Relaxed structures: Pm-3m RuAl(111) on Pnma SrTa2O6(101)

6 cells of RuAl(111) on 1 of SrTa2O6(101), with [1-21] along [010]; the film is strained by +4.5% and −2.3% in the plane and −0.3% along its normal. The learned potential PET-MAD placed the film on the substrate, for up to three pairs of terminations. DFT then relaxed up to 6 Å on each side of the interface, with the rest of the substrate held and the rest of the film rigid, and the same atoms of each slab alone.

The interface (42 Al, 96 O, 42 Ru, 16 Sr and 32 Ta atoms), relaxed in r2SCAN+rVV10:
228
Lattice="7.6219 0 0 0 12.3511 0 0 0 44.8" pbc="T T F"
Sr 1.905 2.705 6.638
O 4.163 5.93 6.742
O 7.266 5.927 6.739
Sr 5.716 7.763 6.887
O 5.715 10.528 7.259
O 4.02 3.101 7.617
O 7.411 3.101 7.615
O 1.906 10.972 7.704
O 0.148 8.823 7.885
O 3.662 8.82 7.886
O 4.074 0.354 8.048
O 7.359 0.354 8.047
O 1.904 4.75 7.994
Ta 3.874 10.859 8.004
Ta 7.56 10.859 8.004
Ta 3.875 4.948 8.212
Ta 7.556 4.947 8.21
O 1.905 1.737 8.799
O 5.716 5.062 8.924
Ta 0.003 1.956 9.336
Ta 3.812 1.956 9.337
O 5.716 8.165 9.482
O 0.393 6.432 9.601
O 3.416 6.431 9.604
O 5.717 1.972 9.711
Ta 0.062 8.245 9.732
Ta 3.755 8.244 9.731
O 4.047 10.534 9.803
O 7.387 10.535 9.802
O 0.234 3.675 10.101
O 3.576 3.675 10.104
O 1.906 8.806 10.118
O 0.368 0.952 10.966
O 3.442 0.952 10.965
Sr 1.906 11.264 11.004
Sr 5.716 4.187 11.31
Sr 1.905 5.093 11.286
O 4.156 8.481 11.686
O 7.277 8.48 11.685
Sr 5.716 10.596 11.743
O 5.716 0.724 12.463
O 4.075 5.665 12.604
O 7.357 5.665 12.604
O 0.264 11.368 12.845
O 3.547 11.368 12.845
Ta 3.841 1.11 12.914
Ta 7.592 1.11 12.914
O 1.905 7.342 12.918
O 4.194 2.981 13.076
O 7.239 2.981 13.076
O 1.905 1.332 13.244
Ta 3.841 7.478 13.292
Ta 7.592 7.478 13.292
O 1.905 4.353 13.761
O 5.716 7.616 13.869
Ta 0.03 4.491 14.338
Ta 3.781 4.491 14.338
O 5.716 10.637 14.386
O 0.383 8.989 14.554
O 3.428 8.989 14.554
O 5.716 4.628 14.712
Ta 0.03 10.86 14.716
Ta 3.781 10.86 14.716
O 4.075 0.602 14.785
O 7.357 0.602 14.785
O 0.264 6.304 15.026
O 3.547 6.304 15.026
O 1.905 11.245 15.168
Sr 1.905 1.373 15.925
O 0.383 3.523 15.947
O 3.428 3.523 15.947
Sr 5.716 6.773 16.32
Sr 1.905 7.743 16.307
Sr 5.716 0.792 16.702
O 4.194 10.993 16.68
O 7.239 10.993 16.68
O 5.716 3.271 17.46
O 4.075 8.212 17.601
O 7.357 8.212 17.601
O 0.264 1.563 17.842
O 3.547 1.563 17.842
Ta 3.841 3.656 17.911
Ta 7.592 3.656 17.911
O 1.905 9.889 17.915
O 4.194 5.527 18.073
O 7.239 5.527 18.073
O 1.905 3.879 18.241
Ta 3.841 10.025 18.289
Ta 7.592 10.025 18.289
O 1.905 6.899 18.758
O 5.716 10.163 18.866
Ta 0.03 7.038 19.335
Ta 3.781 7.038 19.335
O 5.716 0.832 19.383
O 0.383 11.535 19.551
O 3.428 11.535 19.551
Ta 0.03 1.055 19.713
Ta 3.781 1.055 19.713
O 5.716 7.174 19.709
O 4.075 3.148 19.782
O 7.357 3.148 19.782
O 0.264 8.851 20.023
O 3.547 8.851 20.023
O 1.905 1.441 20.164
O 3.435 6.039 20.922
Sr 1.897 3.887 20.952
O 0.347 6.074 20.971
Sr 5.735 9.333 21.336
Sr 1.903 10.237 21.324
O 7.31 1.221 21.67
O 4.136 1.259 21.653
Sr 5.755 3.29 21.736
O 5.716 5.776 22.453
O 4.033 10.753 22.626
O 7.404 10.717 22.658
O 1.897 0.066 22.8
O 3.53 4.061 22.833
Ta 7.57 6.109 22.936
Ta 3.852 6.253 22.872
O 0.271 4.118 23.01
O 4.171 8.108 23.019
Ta 3.773 0.265 23.223
O 1.904 6.389 23.169
O 7.263 8.007 23.212
Ta 0.028 0.246 23.281
O 5.709 0.328 23.509
O 1.902 9.517 23.852
Ta 0.066 9.583 24.377
Ta 3.864 9.658 24.361
O 3.568 1.734 24.487
O 5.735 3.377 24.531
O 0.232 1.742 24.554
Ta 3.865 3.639 24.665
O 4.069 5.674 24.69
O 5.717 9.684 24.747
O 7.365 5.679 24.934
Ta 0.054 3.654 25.034
O 0.097 11.43 25.096
O 3.61 11.496 25.098
O 2.001 3.957 25.415
Sr 1.954 6.532 25.63
O 3.405 8.397 25.693
Sr 5.73 0.488 25.797
O 0.398 8.672 26.109
Ru 6.881 5.512 27.146
Ru 7.183 10.389 27.172
Ru 2.989 12.143 27.152
Ru 6.936 2.616 27.447
Ru 3.459 4.121 27.376
Ru 3.261 8.786 27.575
Al 0.332 8.097 27.893
Al 0.568 0.152 28.119
Al 4.217 1.895 28.122
Al 1.009 4.185 28.096
Al 4.401 6.41 28.102
Al 4.781 10.568 28.104
Ru 5.478 4.16 28.739
Ru 1.922 10.256 28.801
Ru 5.812 0.177 28.932
Ru 1.877 2.059 28.917
Ru 1.915 6.319 28.853
Ru 5.666 8.355 28.887
Al 6.94 6.231 29.696
Al 3.175 0.018 29.782
Al 7.001 10.371 29.753
Al 7.023 2.157 29.895
Al 3.096 4.169 29.886
Al 3.166 8.235 29.99
Ru 4.448 2.123 30.645
Ru 0.65 4.219 30.637
Ru 4.473 6.207 30.636
Ru 0.614 8.3 30.564
Ru 4.455 10.36 30.634
Ru 0.655 0.04 30.655
Al 5.727 0.06 31.487
Al 1.907 2.124 31.48
Al 5.737 4.173 31.467
Al 1.912 6.262 31.474
Al 5.727 8.302 31.466
Al 1.919 10.34 31.469
Ru 3.187 0.068 32.331
Ru 6.999 6.251 32.291
Ru 7.005 10.356 32.319
Ru 7.002 2.13 32.361
Ru 3.188 4.189 32.366
Ru 3.194 8.303 32.397
Al 0.66 0.069 33.2
Al 4.471 2.128 33.2
Al 0.66 4.186 33.2
Al 4.471 6.245 33.2
Al 0.66 8.303 33.2
Al 4.471 10.362 33.2
Ru 5.753 0.069 34.047
Ru 1.942 2.128 34.047
Ru 5.753 4.186 34.047
Ru 1.942 6.245 34.047
Ru 5.753 8.303 34.047
Ru 1.942 10.362 34.047
Al 3.215 0.069 34.914
Al 7.026 2.127 34.914
Al 3.215 4.186 34.914
Al 7.026 6.244 34.914
Al 3.215 8.303 34.914
Al 7.026 10.361 34.914
Ru 0.679 0.069 35.739
Ru 4.49 2.127 35.739
Ru 0.679 4.186 35.739
Ru 4.49 6.244 35.739
Ru 0.679 8.303 35.739
Ru 4.49 10.361 35.739
Al 5.78 0.07 36.598
Al 1.969 2.128 36.598
Al 5.78 4.186 36.598
Al 1.969 6.245 36.598
Al 5.78 8.304 36.598
Al 1.969 10.362 36.598
Ru 3.241 0.07 37.502
Ru 7.052 2.128 37.502
Ru 3.241 4.187 37.502
Ru 7.052 6.246 37.502
Ru 3.241 8.304 37.502
Ru 7.052 10.363 37.502
Al 0.758 0.07 38.194
Al 4.569 2.129 38.194
Al 0.758 4.187 38.194
Al 4.569 6.246 38.194
Al 0.758 8.304 38.194
Al 4.569 10.363 38.194

The slab of Pnma SrTa2O6(101) alone (96 O, 16 Sr and 32 Ta atoms), relaxed in r2SCAN+rVV10:
144
Lattice="7.6219 0 0 0 12.3511 0 0 0 33.6" pbc="T T F"
Sr 1.905 2.705 7.125
O 4.163 5.93 7.229
O 7.266 5.927 7.225
Sr 5.716 7.763 7.374
O 5.715 10.528 7.746
O 4.02 3.101 8.104
O 7.411 3.101 8.101
O 1.906 10.972 8.19
O 0.148 8.823 8.372
O 3.662 8.82 8.372
O 4.074 0.354 8.534
O 7.359 0.354 8.534
O 1.904 4.75 8.48
Ta 3.874 10.859 8.49
Ta 7.56 10.859 8.49
Ta 3.875 4.948 8.699
Ta 7.556 4.947 8.696
O 1.905 1.737 9.286
O 5.716 5.062 9.411
Ta 0.003 1.956 9.823
Ta 3.812 1.956 9.824
O 5.716 8.165 9.969
O 0.393 6.432 10.088
O 3.416 6.431 10.091
O 5.717 1.972 10.198
Ta 0.062 8.245 10.218
Ta 3.755 8.244 10.218
O 4.047 10.534 10.289
O 7.387 10.535 10.289
O 0.234 3.675 10.587
O 3.576 3.675 10.59
O 1.906 8.806 10.605
O 0.368 0.952 11.453
O 3.442 0.952 11.452
Sr 1.906 11.264 11.491
Sr 5.716 4.187 11.797
Sr 1.905 5.093 11.773
O 4.156 8.481 12.172
O 7.277 8.48 12.172
Sr 5.716 10.596 12.23
O 5.716 0.724 12.949
O 4.075 5.665 13.091
O 7.357 5.665 13.091
O 0.264 11.368 13.332
O 3.547 11.368 13.332
Ta 3.841 1.11 13.401
Ta 7.592 1.11 13.401
O 1.905 7.342 13.405
O 4.194 2.981 13.563
O 7.239 2.981 13.563
O 1.905 1.332 13.731
Ta 3.841 7.478 13.779
Ta 7.592 7.478 13.779
O 1.905 4.353 14.247
O 5.716 7.616 14.356
Ta 0.03 4.491 14.825
Ta 3.781 4.491 14.825
O 5.716 10.637 14.873
O 0.383 8.989 15.041
O 3.428 8.989 15.041
O 5.716 4.628 15.199
Ta 0.03 10.86 15.203
Ta 3.781 10.86 15.203
O 4.075 0.602 15.272
O 7.357 0.602 15.272
O 0.264 6.304 15.513
O 3.547 6.304 15.513
O 1.905 11.245 15.654
Sr 1.905 1.373 16.412
O 0.383 3.523 16.433
O 3.428 3.523 16.433
Sr 5.716 6.773 16.807
Sr 1.905 7.743 16.794
Sr 5.716 0.792 17.189
O 4.194 10.993 17.167
O 7.239 10.993 17.167
O 5.716 3.271 17.946
O 4.075 8.212 18.087
O 7.357 8.212 18.087
O 0.264 1.563 18.328
O 3.547 1.563 18.328
Ta 3.841 3.656 18.398
Ta 7.592 3.656 18.398
O 1.905 9.889 18.402
O 4.194 5.527 18.559
O 7.239 5.527 18.559
O 1.905 3.879 18.727
Ta 3.841 10.025 18.776
Ta 7.592 10.025 18.776
O 1.905 6.899 19.244
O 5.716 10.163 19.353
Ta 0.03 7.038 19.822
Ta 3.781 7.038 19.822
O 5.716 0.832 19.87
O 0.383 11.535 20.038
O 3.428 11.535 20.038
Ta 0.03 1.055 20.2
Ta 3.781 1.055 20.2
O 5.716 7.174 20.195
O 4.075 3.148 20.269
O 7.357 3.148 20.269
O 0.264 8.851 20.51
O 3.547 8.851 20.51
O 1.905 1.441 20.651
Sr 1.906 3.912 21.372
O 0.354 6.038 21.432
O 3.457 6.039 21.432
Sr 5.717 9.422 21.817
Sr 1.906 10.302 21.802
Sr 5.717 3.275 22.091
O 4.187 1.219 22.151
O 7.246 1.219 22.151
O 5.717 5.733 22.992
O 4.052 10.837 23.02
O 7.381 10.837 23.02
O 0.232 3.998 23.318
O 3.579 3.998 23.318
O 1.906 0.18 23.386
Ta 3.867 6.274 23.384
Ta 7.566 6.274 23.384
O 4.208 8.087 23.516
O 7.225 8.087 23.516
O 1.906 6.391 23.642
Ta 0.001 0.216 23.77
Ta 3.811 0.216 23.77
O 1.906 9.455 24.192
O 5.717 0.421 24.313
Ta 0.062 9.575 24.902
Ta 3.75 9.575 24.902
O 0.268 1.817 25.047
O 3.544 1.817 25.046
Ta 0.063 3.664 25.117
Ta 3.748 3.665 25.117
O 5.717 9.774 25.144
O 3.958 5.694 25.236
O 7.476 5.694 25.236
O 5.717 3.541 25.438
O 0.206 11.424 25.499
O 3.606 11.425 25.5
O 1.906 3.98 25.876
Sr 1.906 6.752 26.234
O 0.364 8.594 26.373
O 3.447 8.595 26.374
Sr 5.717 11.849 26.473

The strained slab of Pm-3m RuAl(111) alone (42 Al and 42 Ru atoms), relaxed in r2SCAN+rVV10:
84
Lattice="7.6219 0 0 0 12.3511 0 0 0 24" pbc="T T F"
Ru 2.921 0.052 6.633
Ru 6.73 2.759 6.633
Ru 3.514 4.492 6.642
Ru 6.732 6.228 6.633
Ru 2.919 8.934 6.633
Ru 7.324 10.668 6.642
Al 0.443 0.651 7.185
Al 4.254 2.16 7.186
Al 0.88 4.493 7.178
Al 4.254 6.826 7.185
Al 0.443 8.336 7.186
Al 4.691 10.668 7.178
Ru 5.607 4.495 7.802
Ru 1.796 10.671 7.801
Ru 5.719 0.379 8.06
Ru 1.908 2.432 8.06
Ru 1.908 6.554 8.061
Ru 5.719 8.607 8.06
Al 3.193 0.385 9.024
Al 7.004 2.426 9.023
Al 3.096 4.493 9.038
Al 7.004 6.561 9.024
Al 3.193 8.602 9.023
Al 6.907 10.669 9.038
Ru 0.651 0.357 9.773
Ru 4.462 2.454 9.774
Ru 0.64 4.493 9.802
Ru 4.462 6.532 9.773
Ru 0.651 8.63 9.774
Ru 4.451 10.669 9.802
Al 5.729 0.386 10.631
Al 1.918 2.425 10.631
Al 5.731 4.493 10.623
Al 1.918 6.562 10.631
Al 5.729 8.6 10.631
Al 1.92 10.669 10.623
Ru 3.196 0.372 11.503
Ru 7.006 2.438 11.503
Ru 3.194 4.493 11.517
Ru 7.007 6.548 11.503
Ru 3.195 8.614 11.503
Ru 7.005 10.669 11.517
Al 0.667 0.376 12.357
Al 4.478 2.435 12.357
Al 0.667 4.493 12.357
Al 4.478 6.552 12.357
Al 0.667 8.61 12.357
Al 4.478 10.669 12.357
Ru 5.76 0.376 13.204
Ru 1.949 2.435 13.204
Ru 5.76 4.493 13.204
Ru 1.949 6.552 13.204
Ru 5.76 8.61 13.204
Ru 1.949 10.669 13.204
Al 3.222 0.376 14.071
Al 7.033 2.434 14.071
Al 3.222 4.493 14.071
Al 7.033 6.551 14.071
Al 3.222 8.61 14.071
Al 7.033 10.668 14.071
Ru 0.686 0.376 14.896
Ru 4.497 2.434 14.896
Ru 0.686 4.493 14.896
Ru 4.497 6.551 14.896
Ru 0.686 8.61 14.896
Ru 4.497 10.668 14.896
Al 5.787 0.377 15.755
Al 1.976 2.435 15.755
Al 5.787 4.494 15.755
Al 1.976 6.552 15.755
Al 5.787 8.611 15.755
Al 1.976 10.669 15.755
Ru 3.248 0.377 16.659
Ru 7.059 2.436 16.659
Ru 3.248 4.494 16.659
Ru 7.059 6.553 16.659
Ru 3.248 8.611 16.659
Ru 7.059 10.67 16.659
Al 0.765 0.377 17.351
Al 4.576 2.436 17.351
Al 0.765 4.494 17.351
Al 4.576 6.553 17.351
Al 0.765 8.611 17.351
Al 4.576 10.67 17.351

The interface (42 Al, 96 O, 42 Ru, 16 Sr and 32 Ta atoms), relaxed in r2SCAN+rVV10:
228
Lattice="7.6219 0 0 0 12.3511 0 0 0 44.8" pbc="T T F"
Sr 5.713 1.716 6.698
O 4.14 5.911 6.736
O 7.293 5.909 6.738
Sr 5.718 7.699 6.917
O 5.716 10.53 7.213
O 4.033 3.078 7.622
O 7.395 3.078 7.621
O 1.907 10.95 7.759
O 4.112 0.342 7.891
O 7.321 0.343 7.888
O 0.136 8.821 7.894
O 3.675 8.819 7.894
Ta 3.864 10.825 8.001
Ta 7.573 10.826 8.001
Ta 3.838 4.918 8.192
Ta 7.596 4.917 8.194
O 1.905 4.871 8.27
O 1.905 1.583 8.888
O 5.716 5.03 8.895
Ta 0.076 1.937 9.339
Ta 3.734 1.939 9.341
O 5.716 1.862 9.493
O 5.717 8.236 9.511
O 0.298 6.436 9.661
O 3.511 6.436 9.662
Ta 0.053 8.245 9.767
Ta 3.765 8.244 9.766
O 4.051 10.579 9.799
O 7.384 10.579 9.8
O 0.233 3.619 10.134
O 3.578 3.62 10.137
O 1.907 8.807 10.12
O 0.325 0.925 10.983
O 3.484 0.925 10.983
Sr 1.906 11.273 11.013
Sr 5.716 4.202 11.3
Sr 1.905 5.109 11.256
O 4.152 8.502 11.709
O 7.282 8.502 11.708
Sr 5.716 10.615 11.755
O 5.716 0.724 12.478
O 4.075 5.665 12.619
O 7.357 5.665 12.619
Ta 3.841 1.11 12.929
Ta 7.592 1.11 12.929
O 1.905 7.342 12.933
O 0.264 11.368 12.86
O 3.547 11.368 12.86
O 4.194 2.981 13.091
O 7.239 2.981 13.091
O 1.905 1.332 13.259
Ta 3.841 7.478 13.307
Ta 7.592 7.478 13.307
O 1.905 4.353 13.776
O 5.716 7.616 13.884
Ta 0.03 4.491 14.353
Ta 3.781 4.491 14.353
O 5.716 10.637 14.401
O 0.383 8.989 14.569
O 3.428 8.989 14.569
O 5.716 4.628 14.727
Ta 0.03 10.86 14.731
Ta 3.781 10.86 14.731
O 4.075 0.602 14.8
O 7.357 0.602 14.8
O 0.264 6.304 15.041
O 3.547 6.304 15.041
O 1.905 11.245 15.182
Sr 1.905 1.373 15.94
O 0.383 3.523 15.962
O 3.428 3.523 15.962
Sr 5.716 6.773 16.335
Sr 1.905 7.743 16.322
Sr 5.716 0.792 16.717
O 4.194 10.993 16.695
O 7.239 10.993 16.695
O 5.716 3.271 17.474
O 4.075 8.212 17.616
O 7.357 8.212 17.616
O 0.264 1.563 17.857
O 3.547 1.563 17.857
Ta 3.841 3.656 17.926
Ta 7.592 3.656 17.926
O 1.905 9.889 17.93
O 4.194 5.527 18.087
O 7.239 5.527 18.087
O 1.905 3.879 18.256
Ta 3.841 10.025 18.304
Ta 7.592 10.025 18.304
O 1.905 6.899 18.772
O 5.716 10.163 18.881
Ta 0.03 7.038 19.35
Ta 3.781 7.038 19.35
O 5.716 0.832 19.398
O 0.383 11.535 19.566
O 3.428 11.535 19.566
Ta 0.03 1.055 19.728
Ta 3.781 1.055 19.728
O 5.716 7.174 19.724
O 4.075 3.148 19.797
O 7.357 3.148 19.797
O 0.264 8.851 20.038
O 3.547 8.851 20.038
O 1.905 1.441 20.179
O 3.423 6.038 20.922
Sr 1.899 3.901 20.975
O 0.371 6.087 20.97
Sr 5.727 9.317 21.332
Sr 1.893 10.295 21.348
O 7.251 1.145 21.695
O 4.215 1.169 21.674
Sr 5.745 3.333 21.749
O 5.722 5.837 22.438
O 4.085 10.743 22.671
O 7.324 10.708 22.707
O 3.514 4.157 22.85
Ta 7.587 6.134 22.932
Ta 3.846 6.259 22.865
O 1.908 0.083 23.043
O 0.289 4.183 22.961
O 4.21 8.133 23.053
O 1.906 6.485 23.182
O 7.205 8.055 23.193
Ta 3.884 0.247 23.281
Ta 7.539 0.233 23.346
O 5.705 0.296 23.845
O 1.889 9.468 23.811
O 3.565 1.856 24.34
O 5.762 3.471 24.375
Ta 0.042 9.533 24.396
Ta 3.748 9.597 24.371
O 0.215 1.821 24.486
Ta 3.942 3.728 24.717
O 4.097 5.737 24.692
O 7.371 5.745 24.912
Ta 0.005 3.727 25.018
O 5.694 9.624 25.021
O 0.329 11.399 25.089
O 3.508 11.4 25.191
O 1.976 3.876 25.393
Sr 1.982 6.48 25.676
O 3.394 8.377 25.745
Sr 1.964 0.95 25.792
O 0.483 8.541 26.03
Al 5.627 9.85 26.873
Ru 0.23 10.621 27.033
Ru 6.829 5.395 27.072
Ru 6.806 2.435 27.242
Ru 3.401 3.915 27.339
Ru 3.663 11.287 27.411
Ru 3.534 8.765 27.676
Al 0.326 8.036 27.85
Al 4.316 1.685 27.997
Al 0.87 4.004 28.049
Al 4.328 6.185 28.043
Al 0.387 0.267 28.246
Ru 5.414 3.962 28.672
Ru 5.654 12.126 28.671
Ru 1.839 6.128 28.786
Ru 5.638 8.093 28.828
Ru 1.836 10.204 28.808
Ru 1.891 1.979 28.883
Al 6.906 5.998 29.63
Al 6.919 10.161 29.671
Al 6.861 1.974 29.778
Al 3.052 12.252 29.78
Al 3.059 4.042 29.854
Al 2.989 8.046 29.913
Ru 4.376 10.145 30.39
Ru 4.394 1.914 30.536
Ru 0.518 8.104 30.506
Ru 0.572 4.003 30.592
Ru 4.42 6.049 30.569
Ru 0.561 12.213 30.621
Al 1.867 1.924 31.438
Al 5.649 3.983 31.388
Al 1.85 6.058 31.411
Al 5.644 8.136 31.427
Al 1.862 10.142 31.438
Al 5.635 12.19 31.363
Ru 6.937 6.05 32.225
Ru 6.928 1.923 32.268
Ru 3.133 3.991 32.298
Ru 3.132 8.105 32.318
Ru 6.935 10.166 32.253
Ru 3.145 12.2 32.267
Al 4.406 1.926 33.127
Al 0.595 3.985 33.127
Al 4.406 6.043 33.127
Al 0.595 8.102 33.127
Al 4.406 10.161 33.127
Al 0.595 12.219 33.127
Ru 1.877 1.926 33.974
Ru 5.688 3.985 33.974
Ru 1.877 6.043 33.974
Ru 5.688 8.102 33.974
Ru 1.877 10.161 33.974
Ru 5.688 12.219 33.974
Al 6.961 1.926 34.841
Al 3.15 3.985 34.841
Al 6.961 6.043 34.841
Al 3.15 8.102 34.841
Al 6.961 10.16 34.841
Al 3.15 12.219 34.841
Ru 4.425 1.926 35.666
Ru 0.614 3.985 35.666
Ru 4.425 6.043 35.666
Ru 0.614 8.102 35.666
Ru 4.425 10.16 35.666
Ru 0.614 12.219 35.666
Al 1.904 1.927 36.525
Al 5.715 3.985 36.525
Al 1.904 6.044 36.525
Al 5.715 8.102 36.525
Al 1.904 10.161 36.525
Al 5.715 12.219 36.525
Ru 6.987 1.927 37.429
Ru 3.176 3.986 37.429
Ru 6.987 6.044 37.429
Ru 3.176 8.103 37.429
Ru 6.987 10.161 37.429
Ru 3.176 12.22 37.429
Al 4.504 1.927 38.121
Al 0.693 3.986 38.121
Al 4.504 6.045 38.121
Al 0.693 8.103 38.121
Al 4.504 10.162 38.121
Al 0.693 12.22 38.121

The slab of Pnma SrTa2O6(101) alone (96 O, 16 Sr and 32 Ta atoms), relaxed in r2SCAN+rVV10:
144
Lattice="7.6219 0 0 0 12.3511 0 0 0 33.6" pbc="T T F"
Sr 5.713 1.716 7.17
O 4.14 5.911 7.208
O 7.293 5.909 7.209
Sr 5.718 7.699 7.389
O 5.716 10.53 7.684
O 4.033 3.078 8.093
O 7.395 3.078 8.093
O 1.907 10.95 8.23
O 4.112 0.342 8.362
O 7.321 0.343 8.359
O 0.136 8.821 8.366
O 3.675 8.819 8.366
Ta 3.864 10.825 8.472
Ta 7.573 10.826 8.473
O 1.905 4.871 8.742
Ta 3.838 4.918 8.664
Ta 7.596 4.917 8.665
O 1.905 1.583 9.359
O 5.716 5.03 9.366
Ta 0.076 1.937 9.811
Ta 3.734 1.939 9.813
O 5.716 1.862 9.964
O 5.717 8.236 9.983
O 0.298 6.436 10.133
O 3.511 6.436 10.133
Ta 0.053 8.245 10.238
Ta 3.765 8.244 10.238
O 4.051 10.579 10.271
O 7.384 10.579 10.271
O 0.233 3.619 10.606
O 3.578 3.62 10.609
O 1.907 8.807 10.592
O 0.325 0.925 11.454
O 3.484 0.925 11.454
Sr 1.906 11.273 11.485
Sr 1.905 5.109 11.727
Sr 5.716 4.202 11.771
O 4.152 8.502 12.181
O 7.282 8.502 12.18
Sr 5.716 10.615 12.227
O 5.716 0.724 12.949
O 4.075 5.665 13.09
O 7.357 5.665 13.09
O 0.264 11.368 13.331
O 3.547 11.368 13.331
Ta 3.841 1.11 13.4
Ta 7.592 1.11 13.4
O 1.905 7.342 13.405
O 4.194 2.981 13.562
O 7.239 2.981 13.562
O 1.905 1.332 13.73
Ta 3.841 7.478 13.779
Ta 7.592 7.478 13.779
O 1.905 4.353 14.247
O 5.716 7.616 14.356
Ta 0.03 4.491 14.824
Ta 3.781 4.491 14.824
O 5.716 10.637 14.873
O 0.383 8.989 15.041
O 3.428 8.989 15.041
O 5.716 4.628 15.198
Ta 0.03 10.86 15.203
Ta 3.781 10.86 15.203
O 4.075 0.602 15.272
O 7.357 0.602 15.272
O 0.264 6.304 15.513
O 3.547 6.304 15.513
O 1.905 11.245 15.654
Sr 1.905 1.373 16.411
O 0.383 3.523 16.433
O 3.428 3.523 16.433
Sr 5.716 6.773 16.806
Sr 1.905 7.743 16.793
Sr 5.716 0.792 17.188
O 4.194 10.993 17.167
O 7.239 10.993 17.167
O 5.716 3.271 17.946
O 4.075 8.212 18.087
O 7.357 8.212 18.087
O 0.264 1.563 18.328
O 3.547 1.563 18.328
Ta 3.841 3.656 18.397
Ta 7.592 3.656 18.397
O 1.905 9.889 18.401
O 4.194 5.527 18.559
O 7.239 5.527 18.559
O 1.905 3.879 18.727
Ta 3.841 10.025 18.775
Ta 7.592 10.025 18.775
O 1.905 6.899 19.244
O 5.716 10.163 19.353
Ta 0.03 7.038 19.821
Ta 3.781 7.038 19.821
O 5.716 0.832 19.869
O 0.383 11.535 20.037
O 3.428 11.535 20.037
Ta 0.03 1.055 20.199
Ta 3.781 1.055 20.199
O 5.716 7.174 20.195
O 4.075 3.148 20.268
O 7.357 3.148 20.268
O 0.264 8.851 20.509
O 3.547 8.851 20.509
O 1.905 1.441 20.651
Sr 1.905 3.892 21.377
O 0.35 6.019 21.425
O 3.461 6.019 21.425
Sr 1.906 10.287 21.829
Sr 5.717 9.418 21.858
O 4.151 1.243 22.15
O 7.283 1.244 22.15
Sr 5.716 3.275 22.09
O 5.717 5.734 23.005
O 4.041 10.891 23.003
O 7.392 10.891 23.003
O 0.231 3.959 23.331
O 3.579 3.959 23.331
Ta 3.858 6.279 23.364
Ta 7.575 6.279 23.364
O 4.116 8.088 23.468
O 7.317 8.087 23.468
O 1.906 0.29 23.62
O 1.906 6.318 23.631
Ta 3.889 0.234 23.786
Ta 7.545 0.234 23.786
O 1.906 9.472 24.228
O 5.717 0.564 24.268
Ta 0.029 9.604 24.933
Ta 3.783 9.604 24.933
O 5.717 9.653 24.883
Ta 0.051 3.702 25.129
Ta 3.76 3.702 25.129
O 0.312 1.831 25.193
O 3.5 1.831 25.193
O 3.946 5.7 25.239
O 7.488 5.7 25.239
O 5.717 3.567 25.393
O 0.236 11.441 25.508
O 3.576 11.44 25.508
O 1.906 3.982 25.927
Sr 1.906 6.812 26.224
Sr 1.906 0.465 26.42
O 0.332 8.612 26.393
O 3.48 8.612 26.392
